Relaxed structures: Yb3Ge5 on InAlP2(001)

The contact is strained to fit the semiconductor's face, in one or more orientations, and the learned potential PET-MAD chose the terminations. DFT then relaxed each cell, with the semiconductor's middle held.

A periodic cell with two interfaces (Al16Ge22In16P36Yb17), relaxed in r2SCAN:
107
Lattice="8.0236 0 0 0 8.0236 0 1.8585 2.9082 38.4346" pbc="T T T"
P 2.006 0 0
P 6.018 0 0
P 2.006 4.012 0
P 6.018 4.012 0
In 2.006 2.006 1.552
In 6.018 2.006 1.552
In 2.006 6.018 1.552
In 6.018 6.018 1.552
P 4.012 2.006 3.104
P 8.024 2.006 3.104
P 4.012 6.018 3.104
P 8.024 6.018 3.104
Al 4.012 4.012 4.398
Al 8.024 4.012 4.398
Al 4.012 8.024 4.398
Al 8.024 8.024 4.398
P 2.003 4.019 5.727
P 6.016 4.026 5.704
P 2.005 8.005 5.732
P 6.018 8.004 5.708
In 6.008 2.005 7.227
In 2 2.002 7.276
In 1.982 6.008 7.328
In 6.026 6.012 7.296
P 4.027 1.983 8.82
P 7.99 2.009 8.803
P 4.02 5.989 8.866
P 7.998 6.01 8.909
Al 4.16 3.961 10.129
Al 4.026 8.016 10.137
Al 7.927 3.947 10.169
Al 7.938 8.084 10.153
P 2.03 4.005 11.498
P 1.964 8.066 11.475
P 6.041 3.976 11.679
P 5.959 8.005 11.679
Yb 3.956 5.923 12.573
Yb 8.136 6.071 12.56
Yb 3.914 1.968 12.708
Yb 7.729 1.927 13.113
Ge 1.804 3.883 13.923
Ge 2.392 7.874 14.215
Ge 8.084 7.63 15.195
Ge 5.258 2.465 15.319
Ge 3.809 4.655 15.455
Yb 5.027 7.57 15.79
Yb 8.012 4.739 16.114
Ge 7.419 1.838 16.273
Yb 2.382 1.984 16.275
Ge 2.073 6.862 16.627
Ge 5.61 5.316 17.656
Ge 3.243 8.106 18.535
Yb 5.466 2.493 18.59
Ge 8.397 2.75 18.631
Ge 5.7 7.587 18.723
Yb 2.709 5.11 18.841
Ge 7.704 5.151 19.224
Ge 2.656 2.263 19.54
Yb 8.606 8.017 20.089
Ge 5.32 5.26 20.258
Ge 7.211 2.277 21.315
Yb 4.41 7.909 21.479
Ge 4.932 3.02 21.766
Ge 2.329 5.644 21.856
Yb 2.027 2.656 22.383
Yb 7.41 5.081 22.362
Ge 1.869 7.696 23.162
Ge 7.533 8.538 23.162
Ge 4.209 4.886 23.358
P 5.797 6.913 23.654
Ge 7.977 3.008 24.53
Yb 1.99 5.158 25.531
Yb 5.869 5.054 25.837
Yb 5.851 8.809 25.756
Yb 1.828 8.886 25.872
P 3.891 2.883 26.757
P 7.903 6.942 26.796
Ge 7.936 2.958 26.939
P 3.857 6.954 26.875
In 3.826 4.886 28.506
In 7.867 5.065 28.563
In 7.889 8.848 28.567
In 3.877 8.979 28.555
P 1.853 4.918 30.112
P 5.836 4.936 30.1
P 1.872 8.921 30.129
P 5.878 8.924 30.12
Al 1.848 2.909 31.422
Al 5.876 2.923 31.407
Al 1.87 6.918 31.431
Al 5.852 6.921 31.428
P 3.866 2.91 32.726
P 7.871 2.912 32.735
P 3.862 6.922 32.75
P 7.873 6.918 32.729
In 3.864 4.914 34.295
In 7.876 4.914 34.295
In 3.864 8.926 34.295
In 7.876 8.926 34.295
P 1.858 4.914 35.847
P 5.87 4.914 35.847
P 1.858 8.926 35.847
P 5.87 8.926 35.847
Al 1.858 2.908 37.141
Al 5.87 2.908 37.141
Al 1.858 6.92 37.141
Al 5.87 6.92 37.141
